Relaxed structures: ZrAgZnC2

Hydrostatic pressure was applied to ZrAgZnC2. The atoms and the lattice relaxed at each pressure.

ZrAgZnC2 (I-4m2), at 1.5 GPa, relaxed in PBE:
{"group": "I-4m2", "cell": {"a": 4.037, "c": 11.561}, "sites": [["Ag", "2b", 0, 0, 0.5], ["C", "4e", 0, 0, 0.3203], ["Zn", "2c", 0, 0.5, 0.25], ["Zr", "2d", 0, 0.5, 0.75]]}

ZrAgZnC2 (I-4m2), at 3 GPa, relaxed in PBE:
{"group": "I-4m2", "cell": {"a": 4.019, "c": 11.497}, "sites": [["Ag", "2b", 0, 0, 0.5], ["C", "4e", 0, 0, 0.3205], ["Zn", "2c", 0, 0.5, 0.25], ["Zr", "2d", 0, 0.5, 0.75]]}

ZrAgZnC2 (I-4m2), at 6 GPa, relaxed in PBE:
{"group": "I-4m2", "cell": {"a": 3.985, "c": 11.381}, "sites": [["Ag", "2b", 0, 0, 0.5], ["C", "4e", 0, 0, 0.3207], ["Zn", "2c", 0, 0.5, 0.25], ["Zr", "2d", 0, 0.5, 0.75]]}
